Relaxed structures from a DFT study of the reaction MoF6 → MoF5* + F* (dissociative adsorption) on bare Al(111)

They can include metastable forms and reference structures, such as a clean host or a free molecule. Learned potentials proposed many of the starting structures, and made any amorphous part.

A slab (Al64F6Mo), relaxed in r2SCAN+rVV10 with the first 32 atoms held:
71
Lattice="11.281 0 0 -5.6405 9.7696 0 0 0 25" pbc="T T F"
Al 0 1.628 6
Al 2.82 1.628 6
Al 5.641 1.628 6
Al 8.461 1.628 6
Al -1.41 4.071 6
Al 1.41 4.071 6
Al 4.23 4.071 6
Al 7.051 4.071 6
Al -2.82 6.513 6
Al 0 6.513 6
Al 2.82 6.513 6
Al 5.641 6.513 6
Al -4.23 8.956 6
Al -1.41 8.956 6
Al 1.41 8.956 6
Al 4.23 8.956 6
Al 1.41 0.814 8.303
Al 4.23 0.814 8.303
Al 7.051 0.814 8.303
Al 9.871 0.814 8.303
Al 0 3.257 8.303
Al 2.82 3.257 8.303
Al 5.64 3.257 8.303
Al 8.461 3.257 8.303
Al -1.41 5.699 8.303
Al 1.41 5.699 8.303
Al 4.23 5.699 8.303
Al 7.051 5.699 8.303
Al -2.82 8.141 8.303
Al 0 8.141 8.303
Al 2.82 8.141 8.303
Al 5.641 8.141 8.303
Al 2.821 0.02 10.583
Al 5.64 0.02 10.583
Al 1.427 2.433 10.583
Al 7.033 2.432 10.583
Al -1.41 2.451 10.57
Al -2.817 4.887 10.573
Al -0.004 4.887 10.573
Al 2.838 4.875 10.583
Al 5.624 4.875 10.583
Al -4.223 7.323 10.57
Al -1.41 7.323 10.573
Al 1.403 7.323 10.57
Al 4.231 7.331 10.566
Al 2.824 9.768 10.566
Al 5.638 9.768 10.566
Al 4.231 2.442 10.708
Al 1.387 4.083 12.835
Al 7.073 4.083 12.837
Al -1.41 8.929 12.836
Al -0.022 1.621 12.861
Al 8.484 1.621 12.861
Al -1.41 4.074 12.886
Al -2.818 6.511 12.886
Al -0.003 6.512 12.886
Al 2.815 6.537 12.86
Al 5.646 6.537 12.861
Al -4.248 8.94 12.861
Al 1.428 8.939 12.86
Al 4.231 8.955 12.879
Al 2.763 1.595 13.068
Al 5.699 1.594 13.07
Al 4.23 4.138 13.068
F 2.885 1.668 14.896
F 5.581 1.657 14.896
F 4.223 4.002 14.895
Mo 4.232 2.444 16.259
F 5.635 3.258 17.138
F 4.217 0.834 17.168
F 2.834 3.238 17.172

A slab (Al64F6Mo, net moment 2 μB), relaxed in r2SCAN+rVV10 with the first 32 atoms held:
71
Lattice="11.281 0 0 -5.6405 9.7696 0 0 0 25" pbc="T T F"
Al 0 1.628 6
Al 2.82 1.628 6
Al 5.641 1.628 6
Al 8.461 1.628 6
Al -1.41 4.071 6
Al 1.41 4.071 6
Al 4.23 4.071 6
Al 7.051 4.071 6
Al -2.82 6.513 6
Al 0 6.513 6
Al 2.82 6.513 6
Al 5.641 6.513 6
Al -4.23 8.956 6
Al -1.41 8.956 6
Al 1.41 8.956 6
Al 4.23 8.956 6
Al 1.41 0.814 8.303
Al 4.23 0.814 8.303
Al 7.051 0.814 8.303
Al 9.871 0.814 8.303
Al 0 3.257 8.303
Al 2.82 3.257 8.303
Al 5.64 3.257 8.303
Al 8.461 3.257 8.303
Al -1.41 5.699 8.303
Al 1.41 5.699 8.303
Al 4.23 5.699 8.303
Al 7.051 5.699 8.303
Al -2.82 8.141 8.303
Al 0 8.141 8.303
Al 2.82 8.141 8.303
Al 5.641 8.141 8.303
Al 0 0 10.565
Al 2.821 0.022 10.582
Al 5.64 0.023 10.583
Al 8.465 -0.001 10.56
Al 1.43 2.433 10.582
Al 7.031 2.433 10.586
Al -1.409 2.452 10.569
Al -2.818 4.886 10.575
Al -0.006 4.887 10.57
Al 2.84 4.872 10.583
Al 5.623 4.873 10.586
Al -4.222 7.323 10.569
Al -1.411 7.321 10.57
Al 1.402 7.323 10.565
Al 4.232 7.332 10.56
Al 4.231 2.442 10.733
Al 1.381 4.086 12.828
Al 7.067 4.08 12.849
Al 2.813 6.543 12.847
Al -1.412 8.923 12.829
Al 1.433 8.935 12.848
Al -0.019 1.622 12.86
Al 8.49 1.619 12.855
Al -1.413 4.073 12.884
Al -2.82 6.509 12.884
Al -0.005 6.51 12.881
Al 5.647 6.543 12.855
Al -4.246 8.942 12.86
Al 4.234 8.958 12.871
Al 2.766 1.596 13.081
Al 5.708 1.587 13.094
Al 4.229 4.148 13.089
F 5.598 1.563 14.877
F 2.917 1.69 14.882
F 4.145 4.066 14.872
Mo 4.254 2.461 16.288
F 5.779 3.349 16.832
F 4.173 0.893 17.292
F 2.853 3.171 17.293

A slab (Al64F6Mo), relaxed in r2SCAN+rVV10 with the first 32 atoms held:
71
Lattice="11.281 0 0 -5.6405 9.7696 0 0 0 25" pbc="T T F"
Al 0 1.628 6
Al 2.82 1.628 6
Al 5.641 1.628 6
Al 8.461 1.628 6
Al -1.41 4.071 6
Al 1.41 4.071 6
Al 4.23 4.071 6
Al 7.051 4.071 6
Al -2.82 6.513 6
Al 0 6.513 6
Al 2.82 6.513 6
Al 5.641 6.513 6
Al -4.23 8.956 6
Al -1.41 8.956 6
Al 1.41 8.956 6
Al 4.23 8.956 6
Al 1.41 0.814 8.303
Al 4.23 0.814 8.303
Al 7.051 0.814 8.303
Al 9.871 0.814 8.303
Al 0 3.257 8.303
Al 2.82 3.257 8.303
Al 5.64 3.257 8.303
Al 8.461 3.257 8.303
Al -1.41 5.699 8.303
Al 1.41 5.699 8.303
Al 4.23 5.699 8.303
Al 7.051 5.699 8.303
Al -2.82 8.141 8.303
Al 0 8.141 8.303
Al 2.82 8.141 8.303
Al 5.641 8.141 8.303
Al 7.054 2.435 10.539
Al -0.011 4.908 10.513
Al 8.442 4.878 10.529
Al -1.407 7.327 10.534
Al 2.799 0.028 10.624
Al -1.37 2.424 10.582
Al 1.437 2.42 10.645
Al 2.841 4.867 10.585
Al 5.629 4.869 10.557
Al 1.423 7.325 10.576
Al 4.239 7.342 10.591
Al -4.225 7.353 10.572
Al 0.01 9.767 10.555
Al 2.857 9.752 10.566
Al 4.194 2.432 10.651
Al -5.636 9.768 10.729
Al 5.701 1.561 12.813
Al 8.458 1.627 12.78
Al -1.472 4.137 12.787
Al 1.29 4.22 12.761
Al -2.795 6.457 12.792
Al 5.635 6.459 12.823
Al -0.015 6.568 12.845
Al -1.331 8.947 12.819
Al 7.036 4.04 12.854
Al 2.845 6.514 12.887
Al 1.476 8.932 12.87
Al 4.246 4.052 12.954
Al 0.057 1.832 13.107
Al -4.075 8.828 13.105
Al 4.296 8.955 13.17
Al 3.033 1.413 13.896
F 3.529 3.124 14.396
F -0.751 1.96 14.787
F -4.164 8.461 14.948
F 4.713 9.239 14.898
Mo 0.884 0.654 15.167
F 3.04 0.724 15.524
F 1.202 2.149 16.258

A slab (Al64F6Mo), relaxed in r2SCAN+rVV10 with the first 32 atoms held:
71
Lattice="11.281 0 0 -5.6405 9.7696 0 0 0 25" pbc="T T F"
Al 0 1.628 6
Al 2.82 1.628 6
Al 5.641 1.628 6
Al 8.461 1.628 6
Al -1.41 4.071 6
Al 1.41 4.071 6
Al 4.23 4.071 6
Al 7.051 4.071 6
Al -2.82 6.513 6
Al 0 6.513 6
Al 2.82 6.513 6
Al 5.641 6.513 6
Al -4.23 8.956 6
Al -1.41 8.956 6
Al 1.41 8.956 6
Al 4.23 8.956 6
Al 1.41 0.814 8.303
Al 4.23 0.814 8.303
Al 7.051 0.814 8.303
Al 9.871 0.814 8.303
Al 0 3.257 8.303
Al 2.82 3.257 8.303
Al 5.64 3.257 8.303
Al 8.461 3.257 8.303
Al -1.41 5.699 8.303
Al 1.41 5.699 8.303
Al 4.23 5.699 8.303
Al 7.051 5.699 8.303
Al -2.82 8.141 8.303
Al 0 8.141 8.303
Al 2.82 8.141 8.303
Al 5.641 8.141 8.303
Al 2.826 0 10.536
Al 0.001 0.029 10.588
Al 5.638 0.028 10.588
Al 8.461 0.007 10.584
Al -1.394 2.434 10.598
Al 1.39 2.433 10.615
Al 7.039 2.431 10.594
Al 0.003 4.888 10.563
Al 2.836 4.865 10.589
Al 5.626 4.884 10.57
Al 8.459 4.871 10.574
Al -1.408 7.311 10.559
Al 1.403 7.331 10.568
Al 4.23 7.339 10.562
Al 7.047 7.317 10.562
Al 4.263 2.456 10.676
Al 2.816 1.607 12.811
Al 5.645 6.546 12.849
Al 2.805 6.565 12.843
Al -4.217 8.916 12.824
Al -1.423 8.891 12.806
Al 8.457 1.623 12.908
Al -1.412 4.071 12.869
Al 1.387 4.111 12.852
Al 7.047 4.059 12.856
Al -2.821 6.485 12.869
Al -0.005 6.513 12.879
Al 1.401 8.962 12.877
Al 4.235 8.975 12.877
Al 4.241 4.166 13.007
Al -0.002 1.63 13.139
Al 5.64 1.606 13.14
F 4.927 1.58 14.761
F 0.623 1.71 14.769
F 4.006 4.035 14.759
Mo 2.851 2.361 15.417
F 2.542 0.665 16.051
F 1.633 3.585 16.069
F 4.071 2.675 16.789

A slab (Al64F6Mo, net moment 2 μB), relaxed in r2SCAN+rVV10 with the first 32 atoms held:
71
Lattice="11.281 0 0 -5.6405 9.7696 0 0 0 25" pbc="T T F"
Al 0 1.628 6
Al 2.82 1.628 6
Al 5.641 1.628 6
Al 8.461 1.628 6
Al -1.41 4.071 6
Al 1.41 4.071 6
Al 4.23 4.071 6
Al 7.051 4.071 6
Al -2.82 6.513 6
Al 0 6.513 6
Al 2.82 6.513 6
Al 5.641 6.513 6
Al -4.23 8.956 6
Al -1.41 8.956 6
Al 1.41 8.956 6
Al 4.23 8.956 6
Al 1.41 0.814 8.303
Al 4.23 0.814 8.303
Al 7.051 0.814 8.303
Al 9.871 0.814 8.303
Al 0 3.257 8.303
Al 2.82 3.257 8.303
Al 5.64 3.257 8.303
Al 8.461 3.257 8.303
Al -1.41 5.699 8.303
Al 1.41 5.699 8.303
Al 4.23 5.699 8.303
Al 7.051 5.699 8.303
Al -2.82 8.141 8.303
Al 0 8.141 8.303
Al 2.82 8.141 8.303
Al 5.641 8.141 8.303
Al 1.406 7.324 10.546
Al 2.827 9.767 10.533
Al 0.012 0.021 10.567
Al 2.822 0.012 10.562
Al 5.634 0.032 10.579
Al -1.391 2.436 10.558
Al 7.024 2.431 10.588
Al 2.82 4.837 10.639
Al 0.016 4.884 10.554
Al 5.62 4.878 10.568
Al 8.451 4.89 10.551
Al -4.228 7.324 10.564
Al -1.418 7.326 10.559
Al 4.239 7.32 10.557
Al 1.396 2.454 10.699
Al 4.242 2.459 10.699
Al 8.493 1.613 12.794
Al -1.447 4.093 12.795
Al 7.06 4.086 12.825
Al -0.019 6.55 12.831
Al 2.824 6.55 12.821
Al -4.233 8.913 12.842
Al -1.399 8.913 12.844
Al 1.437 8.934 12.8
Al 4.239 8.949 12.834
Al 2.856 1.522 12.918
Al -2.829 6.515 12.861
Al 5.638 6.527 12.855
Al -0.033 1.601 13.041
Al 1.326 4.174 13.031
Al 5.697 1.588 13.121
Al 4.276 4.119 13.084
F 5.908 1.565 14.787
F 0.27 1.83 14.757
F 3.861 3.874 14.766
F 1.393 4.021 14.841
Mo 2.367 2.264 15.433
F 1.895 0.595 16.124
F 3.841 2.167 16.537

A slab (Al64F6Mo), relaxed in r2SCAN+rVV10 with the first 32 atoms held:
71
Lattice="11.281 0 0 -5.6405 9.7696 0 0 0 25" pbc="T T F"
Al 0 1.628 6
Al 2.82 1.628 6
Al 5.64 1.628 6
Al 8.461 1.628 6
Al -1.41 4.071 6
Al 1.41 4.071 6
Al 4.23 4.071 6
Al 7.051 4.071 6
Al -2.82 6.513 6
Al 0 6.513 6
Al 2.82 6.513 6
Al 5.64 6.513 6
Al -4.23 8.956 6
Al -1.41 8.956 6
Al 1.41 8.956 6
Al 4.23 8.956 6
Al 1.41 0.814 8.303
Al 4.23 0.814 8.303
Al 7.051 0.814 8.303
Al 9.871 0.814 8.303
Al 0 3.257 8.303
Al 2.82 3.257 8.303
Al 5.64 3.257 8.303
Al 8.461 3.257 8.303
Al -1.41 5.699 8.303
Al 1.41 5.699 8.303
Al 4.23 5.699 8.303
Al 7.051 5.699 8.303
Al -2.82 8.141 8.303
Al 0 8.141 8.303
Al 2.82 8.141 8.303
Al 5.64 8.141 8.303
Al 8.46 0.008 10.571
Al 1.427 2.432 10.585
Al 4.212 2.432 10.583
Al 7.056 2.445 10.572
Al 9.868 2.444 10.575
Al -0.007 4.881 10.571
Al 2.819 4.889 10.565
Al 5.648 4.881 10.568
Al 8.461 4.879 10.572
Al -4.23 7.348 10.583
Al -1.41 7.347 10.582
Al 1.411 7.327 10.568
Al 4.226 7.326 10.565
Al -5.623 9.76 10.585
Al -0.017 9.76 10.582
Al 2.82 0 10.712
Al -0.017 1.638 12.844
Al 5.666 1.641 12.833
Al -2.818 6.484 12.832
Al 8.463 1.631 12.886
Al -1.411 4.067 12.886
Al 1.405 4.096 12.861
Al 4.237 4.097 12.855
Al 7.055 4.068 12.884
Al 0.014 6.5 12.865
Al 2.818 6.515 12.879
Al 5.621 6.495 12.856
Al 1.428 8.949 12.865
Al 4.205 8.948 12.862
Al 2.822 1.699 13.076
Al -4.29 8.919 13.075
Al -1.358 8.925 13.065
F 2.876 1.589 14.894
F -4.163 8.926 14.893
F -1.517 9.012 14.898
Mo 2.801 0.012 16.263
F 1.327 0.85 16.952
F 4.221 0.725 17.217
F -2.76 8.206 17.241

A slab (Al64F6Mo, net moment 2 μB), relaxed in r2SCAN+rVV10 with the first 32 atoms held:
71
Lattice="11.281 0 0 -5.6405 9.7696 0 0 0 25" pbc="T T F"
Al 0 1.628 6
Al 2.82 1.628 6
Al 5.64 1.628 6
Al 8.461 1.628 6
Al -1.41 4.071 6
Al 1.41 4.071 6
Al 4.23 4.071 6
Al 7.051 4.071 6
Al -2.82 6.513 6
Al 0 6.513 6
Al 2.82 6.513 6
Al 5.64 6.513 6
Al -4.23 8.956 6
Al -1.41 8.956 6
Al 1.41 8.956 6
Al 4.23 8.956 6
Al 1.41 0.814 8.303
Al 4.23 0.814 8.303
Al 7.051 0.814 8.303
Al 9.871 0.814 8.303
Al 0 3.257 8.303
Al 2.82 3.257 8.303
Al 5.64 3.257 8.303
Al 8.461 3.257 8.303
Al -1.41 5.699 8.303
Al 1.41 5.699 8.303
Al 4.23 5.699 8.303
Al 7.051 5.699 8.303
Al -2.82 8.141 8.303
Al 0 8.141 8.303
Al 2.82 8.141 8.303
Al 5.64 8.141 8.303
Al 8.46 0.009 10.569
Al 1.428 2.431 10.586
Al 4.211 2.43 10.583
Al 7.056 2.445 10.57
Al 9.869 2.444 10.575
Al -0.009 4.881 10.569
Al 2.818 4.889 10.56
Al 5.649 4.88 10.564
Al 8.462 4.879 10.57
Al -1.411 7.349 10.582
Al 1.41 7.327 10.566
Al 4.225 7.327 10.56
Al -4.229 7.351 10.583
Al -5.622 9.76 10.586
Al -0.019 9.76 10.582
Al 2.821 0 10.732
Al -0.018 1.638 12.848
Al 5.669 1.642 12.829
Al 4.237 4.101 12.846
Al -2.818 6.481 12.829
Al 5.617 6.492 12.846
Al 8.463 1.631 12.885
Al -1.411 4.067 12.885
Al 1.403 4.101 12.856
Al 7.055 4.068 12.881
Al 0.015 6.501 12.862
Al 2.816 6.516 12.871
Al 1.428 8.949 12.862
Al 4.201 8.947 12.856
Al 2.821 1.707 13.088
Al -4.298 8.916 13.088
Al -1.356 8.924 13.088
F 2.904 1.627 14.87
F -4.189 8.884 14.871
F -1.513 9.015 14.889
Mo 2.78 0.023 16.284
F 1.251 0.915 16.808
F 4.163 0.746 17.306
F -2.787 8.225 17.289

A slab (Al64F6Mo), relaxed in r2SCAN+rVV10 with the first 32 atoms held:
71
Lattice="11.281 0 0 -5.6405 9.7696 0 0 0 25" pbc="T T F"
Al 0 1.628 6
Al 2.82 1.628 6
Al 5.641 1.628 6
Al 8.461 1.628 6
Al -1.41 4.071 6
Al 1.41 4.071 6
Al 4.23 4.071 6
Al 7.051 4.071 6
Al -2.82 6.513 6
Al 0 6.513 6
Al 2.82 6.513 6
Al 5.641 6.513 6
Al -4.23 8.956 6
Al -1.41 8.956 6
Al 1.41 8.956 6
Al 4.23 8.956 6
Al 1.41 0.814 8.303
Al 4.23 0.814 8.303
Al 7.051 0.814 8.303
Al 9.871 0.814 8.303
Al 0 3.257 8.303
Al 2.82 3.257 8.303
Al 5.64 3.257 8.303
Al 8.461 3.257 8.303
Al -1.41 5.699 8.303
Al 1.41 5.699 8.303
Al 4.23 5.699 8.303
Al 7.051 5.699 8.303
Al -2.82 8.141 8.303
Al 0 8.141 8.303
Al 2.82 8.141 8.303
Al 5.641 8.141 8.303
Al -0.008 4.878 10.55
Al 5.661 4.919 10.515
Al 8.465 4.863 10.549
Al 2.838 0.023 10.636
Al 11.273 0.002 10.576
Al 1.422 2.429 10.642
Al 4.171 2.445 10.596
Al 7.027 2.438 10.56
Al 9.856 2.433 10.553
Al 2.802 4.878 10.581
Al -4.231 7.342 10.55
Al -1.417 7.337 10.584
Al 1.402 7.35 10.592
Al 4.221 7.341 10.578
Al -0.02 9.748 10.61
Al 2.774 9.764 10.599
Al 4.375 4.225 12.742
Al -0.044 1.586 12.836
Al 8.462 1.656 12.836
Al 5.573 1.75 12.838
Al -2.861 6.422 12.805
Al 0.037 6.425 12.823
Al -1.395 4.042 12.87
Al 1.399 4.052 12.908
Al 7.09 4.082 12.851
Al 2.815 6.53 12.874
Al 5.671 6.586 12.865
Al -4.268 8.993 12.878
Al 4.18 8.956 12.887
Al -1.506 8.726 13.108
Al 1.31 9.013 13.176
Al 2.874 1.443 13.732
F 2.241 3.122 14.261
F -1.521 8.344 14.927
F 1.268 9.11 14.976
Mo 5.119 0.412 15.056
F 3.203 1.129 15.458
F 5.942 2.081 15.512
F -0.45 9.75 16.9

A slab (Al64F6Mo, net moment 2.7 μB), relaxed in r2SCAN+rVV10 with the first 32 atoms held:
71
Lattice="11.281 0 0 -5.6405 9.7696 0 0 0 25" pbc="T T F"
Al 0 1.628 6
Al 2.82 1.628 6
Al 5.641 1.628 6
Al 8.461 1.628 6
Al -1.41 4.071 6
Al 1.41 4.071 6
Al 4.23 4.071 6
Al 7.051 4.071 6
Al -2.82 6.513 6
Al 0 6.513 6
Al 2.82 6.513 6
Al 5.641 6.513 6
Al -4.23 8.956 6
Al -1.41 8.956 6
Al 1.41 8.956 6
Al 4.23 8.956 6
Al 1.41 0.814 8.303
Al 4.23 0.814 8.303
Al 7.051 0.814 8.303
Al 9.871 0.814 8.303
Al 0 3.257 8.303
Al 2.82 3.257 8.303
Al 5.64 3.257 8.303
Al 8.461 3.257 8.303
Al -1.41 5.699 8.303
Al 1.41 5.699 8.303
Al 4.23 5.699 8.303
Al 7.051 5.699 8.303
Al -2.82 8.141 8.303
Al 0 8.141 8.303
Al 2.82 8.141 8.303
Al 5.641 8.141 8.303
Al 7.043 2.436 10.547
Al 9.87 2.432 10.549
Al 5.649 4.898 10.541
Al 0.009 0.009 10.578
Al 2.848 0.025 10.636
Al 4.187 2.429 10.557
Al -0.001 4.876 10.561
Al 2.799 4.877 10.581
Al 8.457 4.872 10.553
Al -4.23 7.338 10.557
Al -1.424 7.336 10.581
Al 1.414 7.34 10.585
Al 4.235 7.331 10.572
Al -0.001 9.723 10.623
Al 2.789 9.759 10.591
Al 1.446 2.442 10.686
Al -0.065 1.606 12.841
Al 5.559 1.668 12.783
Al 8.441 1.65 12.826
Al 4.299 4.124 12.772
Al -2.866 6.453 12.812
Al 0.014 6.496 12.824
Al -1.425 4.062 12.853
Al 7.055 4.068 12.852
Al 2.831 6.525 12.865
Al 5.662 6.553 12.866
Al -4.248 9.039 12.89
Al 4.221 8.951 12.87
Al 1.369 4.127 12.968
Al -1.49 8.855 13.083
Al 1.41 8.97 13.189
Al 2.783 1.759 13.777
F 1.882 3.272 14.497
F -1.566 8.541 14.864
F 1.334 9.14 14.976
Mo 5.222 0.531 15.255
F 3.313 1.431 15.435
F 6.223 2.146 15.597
F 5.167 0.025 17.07

A slab (Al64F6Mo), relaxed in r2SCAN+rVV10 with the first 32 atoms held:
71
Lattice="11.281 0 0 -5.6405 9.7696 0 0 0 25" pbc="T T F"
Al 0 1.628 6
Al 2.82 1.628 6
Al 5.641 1.628 6
Al 8.461 1.628 6
Al -1.41 4.071 6
Al 1.41 4.071 6
Al 4.23 4.071 6
Al 7.051 4.071 6
Al -2.82 6.513 6
Al 0 6.513 6
Al 2.82 6.513 6
Al 5.641 6.513 6
Al -4.23 8.956 6
Al -1.41 8.956 6
Al 1.41 8.956 6
Al 4.23 8.956 6
Al 1.41 0.814 8.303
Al 4.23 0.814 8.303
Al 7.051 0.814 8.303
Al 9.871 0.814 8.303
Al 0 3.257 8.303
Al 2.82 3.257 8.303
Al 5.64 3.257 8.303
Al 8.461 3.257 8.303
Al -1.41 5.699 8.303
Al 1.41 5.699 8.303
Al 4.23 5.699 8.303
Al 7.051 5.699 8.303
Al -2.82 8.141 8.303
Al 0 8.141 8.303
Al 2.82 8.141 8.303
Al 5.641 8.141 8.303
Al 7.054 2.446 10.532
Al 2.815 9.762 10.535
Al 2.813 0.027 10.577
Al 5.616 0.005 10.567
Al 11.273 0.007 10.588
Al 1.418 2.41 10.593
Al -1.383 2.455 10.625
Al -2.798 4.877 10.586
Al -0.032 4.887 10.58
Al 2.828 4.876 10.574
Al 5.646 4.886 10.558
Al -1.422 7.341 10.571
Al 1.395 7.332 10.555
Al 4.227 7.301 10.562
Al 7.044 7.332 10.576
Al 4.177 2.458 10.696
Al 5.694 1.599 12.81
Al 8.416 1.602 12.793
Al 1.373 4.14 12.774
Al 7.102 4.078 12.837
Al -0.036 6.592 12.843
Al 4.163 8.866 12.814
Al 4.334 4.167 12.933
Al -2.796 6.533 12.876
Al 2.804 6.51 12.856
Al 5.664 6.536 12.885
Al 1.385 8.937 12.862
Al -4.204 8.951 12.856
Al -1.47 9.093 12.929
Al -0.105 1.454 13.062
Al -1.364 4.061 13.193
Al 2.769 1.804 13.704
F 3.917 3.211 14.394
F -0.449 1.242 14.875
Mo 0.606 3.037 15.043
F -1.242 3.99 14.992
F 2.199 1.725 15.395
F 1.616 4.568 15.539
F 0.202 2.828 16.886

A slab (Al64F6Mo, net moment 2.6 μB), relaxed in r2SCAN+rVV10 with the first 32 atoms held:
71
Lattice="11.281 0 0 -5.6405 9.7696 0 0 0 25" pbc="T T F"
Al 0 1.628 6
Al 2.82 1.628 6
Al 5.641 1.628 6
Al 8.461 1.628 6
Al -1.41 4.071 6
Al 1.41 4.071 6
Al 4.23 4.071 6
Al 7.051 4.071 6
Al -2.82 6.513 6
Al 0 6.513 6
Al 2.82 6.513 6
Al 5.641 6.513 6
Al -4.23 8.956 6
Al -1.41 8.956 6
Al 1.41 8.956 6
Al 4.23 8.956 6
Al 1.41 0.814 8.303
Al 4.23 0.814 8.303
Al 7.051 0.814 8.303
Al 9.871 0.814 8.303
Al 0 3.257 8.303
Al 2.82 3.257 8.303
Al 5.64 3.257 8.303
Al 8.461 3.257 8.303
Al -1.41 5.699 8.303
Al 1.41 5.699 8.303
Al 4.23 5.699 8.303
Al 7.051 5.699 8.303
Al -2.82 8.141 8.303
Al 0 8.141 8.303
Al 2.82 8.141 8.303
Al 5.641 8.141 8.303
Al 7.06 2.447 10.537
Al 2.82 9.763 10.541
Al 2.832 0.022 10.578
Al 11.273 0.004 10.587
Al 1.427 2.392 10.595
Al -1.375 2.458 10.636
Al -2.791 4.874 10.589
Al -0.03 4.878 10.583
Al 2.836 4.873 10.571
Al 5.653 4.888 10.56
Al -4.227 7.331 10.574
Al -1.416 7.336 10.57
Al 1.401 7.32 10.558
Al 4.231 7.305 10.561
Al -0.013 9.768 10.575
Al 4.191 2.458 10.694
Al 5.71 1.598 12.818
Al 8.434 1.618 12.802
Al 1.368 4.058 12.752
Al 7.089 4.087 12.834
Al -0.021 6.572 12.843
Al 4.173 8.874 12.809
Al -4.182 8.987 12.85
Al 4.321 4.173 12.937
Al 2.804 6.497 12.86
Al 5.666 6.55 12.879
Al -2.802 6.556 12.865
Al 1.401 8.934 12.865
Al -1.437 9.069 12.937
Al -0.058 1.5 13.048
Al -1.414 4.107 13.22
Al 2.902 1.789 13.768
F 3.943 3.275 14.446
F -0.385 1.25 14.816
F -1.229 4.108 15.003
Mo 0.617 3.088 15.23
F 2.268 1.743 15.42
F 1.541 4.74 15.585
F 0.175 2.754 17.028

A slab (Al64F6Mo), relaxed in r2SCAN+rVV10 with the first 32 atoms held:
71
Lattice="11.281 0 0 -5.6405 9.7696 0 0 0 25" pbc="T T F"
Al 0 1.628 6
Al 2.82 1.628 6
Al 5.641 1.628 6
Al 8.461 1.628 6
Al -1.41 4.071 6
Al 1.41 4.071 6
Al 4.23 4.071 6
Al 7.051 4.071 6
Al -2.82 6.513 6
Al 0 6.513 6
Al 2.82 6.513 6
Al 5.641 6.513 6
Al -4.23 8.956 6
Al -1.41 8.956 6
Al 1.41 8.956 6
Al 4.23 8.956 6
Al 1.41 0.814 8.303
Al 4.23 0.814 8.303
Al 7.051 0.814 8.303
Al 9.871 0.814 8.303
Al 0 3.257 8.303
Al 2.82 3.257 8.303
Al 5.64 3.257 8.303
Al 8.461 3.257 8.303
Al -1.41 5.699 8.303
Al 1.41 5.699 8.303
Al 4.23 5.699 8.303
Al 7.051 5.699 8.303
Al -2.82 8.141 8.303
Al 0 8.141 8.303
Al 2.82 8.141 8.303
Al 5.641 8.141 8.303
Al -1.413 2.446 10.532
Al 2.826 9.762 10.536
Al 0.025 0.005 10.567
Al 2.827 0.027 10.578
Al 5.648 0.008 10.588
Al 4.222 2.41 10.593
Al 7.023 2.455 10.625
Al -0.006 4.886 10.558
Al 2.812 4.876 10.574
Al 5.672 4.887 10.58
Al 8.439 4.877 10.586
Al -4.219 7.341 10.571
Al -1.403 7.332 10.576
Al 1.413 7.302 10.562
Al 4.246 7.332 10.555
Al 1.464 2.458 10.695
Al -0.053 1.6 12.81
Al 8.506 1.602 12.793
Al -1.461 4.078 12.836
Al 4.268 4.14 12.774
Al 5.677 6.592 12.843
Al 1.479 8.866 12.814
Al 1.306 4.167 12.933
Al -2.845 6.533 12.875
Al -0.023 6.536 12.885
Al 2.837 6.51 12.856
Al 4.256 8.937 12.862
Al -1.436 8.951 12.856
Al -4.17 9.094 12.929
Al 5.748 1.452 13.065
Al 7.004 4.06 13.194
Al 2.872 1.803 13.702
F 1.726 3.211 14.393
F 6.093 1.244 14.878
Mo 5.033 3.037 15.042
F 6.877 3.998 14.992
F 3.442 1.724 15.393
F 4.029 4.574 15.536
F 5.429 2.828 16.886

A slab (Al64F6Mo, net moment 2.6 μB), relaxed in r2SCAN+rVV10 with the first 32 atoms held:
71
Lattice="11.281 0 0 -5.6405 9.7696 0 0 0 25" pbc="T T F"
Al 0 1.628 6
Al 2.82 1.628 6
Al 5.641 1.628 6
Al 8.461 1.628 6
Al -1.41 4.071 6
Al 1.41 4.071 6
Al 4.23 4.071 6
Al 7.051 4.071 6
Al -2.82 6.513 6
Al 0 6.513 6
Al 2.82 6.513 6
Al 5.641 6.513 6
Al -4.23 8.956 6
Al -1.41 8.956 6
Al 1.41 8.956 6
Al 4.23 8.956 6
Al 1.41 0.814 8.303
Al 4.23 0.814 8.303
Al 7.051 0.814 8.303
Al 9.871 0.814 8.303
Al 0 3.257 8.303
Al 2.82 3.257 8.303
Al 5.64 3.257 8.303
Al 8.461 3.257 8.303
Al -1.41 5.699 8.303
Al 1.41 5.699 8.303
Al 4.23 5.699 8.303
Al 7.051 5.699 8.303
Al -2.82 8.141 8.303
Al 0 8.141 8.303
Al 2.82 8.141 8.303
Al 5.641 8.141 8.303
Al 9.862 2.447 10.537
Al 2.82 9.763 10.541
Al 2.808 0.022 10.577
Al 5.649 0.004 10.587
Al 4.214 2.392 10.595
Al 7.015 2.458 10.636
Al -0.012 4.888 10.56
Al 2.805 4.873 10.571
Al 5.671 4.879 10.582
Al 8.432 4.874 10.589
Al -4.225 7.336 10.571
Al -1.414 7.331 10.574
Al 1.41 7.305 10.562
Al 4.239 7.319 10.559
Al -5.628 9.768 10.575
Al 1.45 2.458 10.694
Al 4.271 4.057 12.749
Al -0.069 1.599 12.819
Al 8.489 1.618 12.803
Al -1.448 4.087 12.835
Al 5.661 6.571 12.845
Al 1.469 8.874 12.809
Al -1.457 8.988 12.847
Al 1.32 4.174 12.936
Al -0.025 6.55 12.878
Al 2.836 6.497 12.861
Al -2.838 6.557 12.866
Al 4.24 8.934 12.865
Al -4.203 9.069 12.937
Al 5.699 1.5 13.049
Al 7.054 4.108 13.213
Al 2.741 1.792 13.764
F 1.697 3.275 14.445
F 6.03 1.265 14.818
F 6.88 4.106 14.998
Mo 5.024 3.103 15.225
F 3.377 1.747 15.412
F 4.122 4.775 15.562
F 5.425 2.784 17.036
